Relaxed crystal structures

BaHo2S4 (Pnma), relaxed in r2SCAN+rVV10:
{"group": "Pnma", "cell": {"a": 12.177, "b": 4.002, "c": 14.41}, "sites": [["Ba", "4c", 0.2423, 0.25, 0.1622], ["Ho", "4c", 0.0673, 0.25, 0.3918], ["Ho", "4c", 0.0787, 0.25, 0.8986], ["S", "4c", 0.0815, 0.25, 0.5771], ["S", "4c", 0.2926, 0.25, 0.8378], ["S", "4c", 0.3756, 0.25, 0.5233], ["S", "4c", 0.4778, 0.25, 0.2829]]}

HoPS4 (I41/acd), relaxed in r2SCAN+rVV10:
{"group": "I4_1/acd", "origin": 2, "cell": {"a": 10.604, "c": 18.923}, "sites": [["Ho", "8a", 0, 0.25, 0.375], ["Ho", "8b", 0, 0.25, 0.125], ["P", "16e", 0.0375, 0, 0.25], ["S", "32g", 0.1382, 0.1634, 0.2462], ["S", "32g", -0.068, 0.0049, 0.3396]]}

HoCuS2 (Pnma), relaxed in r2SCAN+rVV10:
{"group": "Pnma", "cell": {"a": 13.267, "b": 3.906, "c": 6.203}, "sites": [["Ho", "4c", 0.1338, 0.25, 0.0005], ["Cu", "4c", 0.4567, 0.25, 0.8759], ["S", "4c", 0.2959, 0.25, 0.7432], ["S", "4c", 0.4596, 0.25, 0.2539]]}

HoCuS2 (Pnma), relaxed in r2SCAN:
{"group": "Pnma", "cell": {"a": 13.344, "b": 3.924, "c": 6.223}, "sites": [["Ho", "4c", 0.1341, 0.25, -0.0003], ["Cu", "4c", 0.4562, 0.25, 0.8773], ["S", "4c", 0.2964, 0.25, 0.7424], ["S", "4c", 0.4605, 0.25, 0.2549]]}

CsHoS2 (P63/mmc), relaxed in r2SCAN+rVV10:
{"group": "P6_3/mmc", "cell": {"a": 4.031, "c": 15.994}, "sites": [["Ho", "2a", 0, 0, 0], ["Cs", "2d", "1/3", "2/3", 0.75], ["S", "4f", "1/3", "2/3", 0.0912]]}

Cs3HoS3 (C2/m), relaxed in r2SCAN+rVV10:
{"group": "C2/m", "cell": {"a": 9.414, "b": 14.168, "c": 8.438, "beta": 101.82}, "sites": [["Cs", "4g", 0, 0.2567, 0], ["Cs", "4h", 0, 0.1791, 0.5], ["Cs", "4i", 0.6229, 0, 0.3608], ["Ho", "4i", 0.1735, 0, 0.1431], ["S", "4i", 0.0966, 0, 0.8257], ["S", "8j", 0.3021, 0.1455, 0.2745]]}

HoAsS4 (I41/acd), relaxed in r2SCAN+rVV10:
{"group": "I4_1/acd", "origin": 2, "cell": {"a": 10.754, "c": 19.295}, "sites": [["Ho", "8a", 0, 0.25, 0.375], ["Ho", "8b", 0, 0.25, 0.125], ["As", "16e", 0.0377, 0, 0.25], ["S", "32g", 0.1401, 0.1729, 0.2454], ["S", "32g", -0.0696, 0.0063, 0.3441]]}

As4S10 (I-43m), no spin, relaxed in r2SCAN+rVV10:
{"group": "I-43m", "cell": {"a": 10.155}, "sites": [["As", "8c", 0.1273, 0.1273, 0.1273], ["S", "8c", 0.243, 0.243, 0.243], ["S", "12e", 0.2543, 0, 0]]}

Ho4Sn3S12 (R3c), relaxed in r2SCAN+rVV10:
{"group": "R3c", "cell": {"a": 19.669, "c": 7.631}, "sites": [["Ho", "6a", 0, 0, 0], ["Ho", "18b", 0.0175, 0.2452, 0.2375], ["Sn", "18b", 0.1942, 0.185, 0.1902], ["S", "18b", 0.1484, 0.3808, 0.1514], ["S", "18b", 0.1174, 0.0458, 0.2505], ["S", "18b", 0.1084, 0.207, 0.0052], ["S", "18b", 0.395, 0.0458, 0.2347]]}

PbHo2S4 (Pnma), relaxed in r2SCAN+rVV10:
{"group": "Pnma", "cell": {"a": 12.068, "b": 3.935, "c": 14.149}, "sites": [["Pb", "4c", 0.2532, 0.25, 0.1668], ["Ho", "4c", 0.0629, 0.25, 0.386], ["Ho", "4c", 0.086, 0.25, 0.9038], ["S", "4c", 0.0885, 0.25, 0.5746], ["S", "4c", 0.2965, 0.25, 0.8299], ["S", "4c", 0.3737, 0.25, 0.5324], ["S", "4c", 0.4617, 0.25, 0.2823]]}

HoCu3S3 (R-3), relaxed in r2SCAN+rVV10:
{"group": "R-3", "cell": {"a": 6.609, "c": 18.897}, "sites": [["Ho", "6c", 0, 0, 0.1665], ["S", "18f", 0.3341, 0.336, 0.0834], ["Cu", "18f", 0.3264, 0.3334, 0.9568]]}
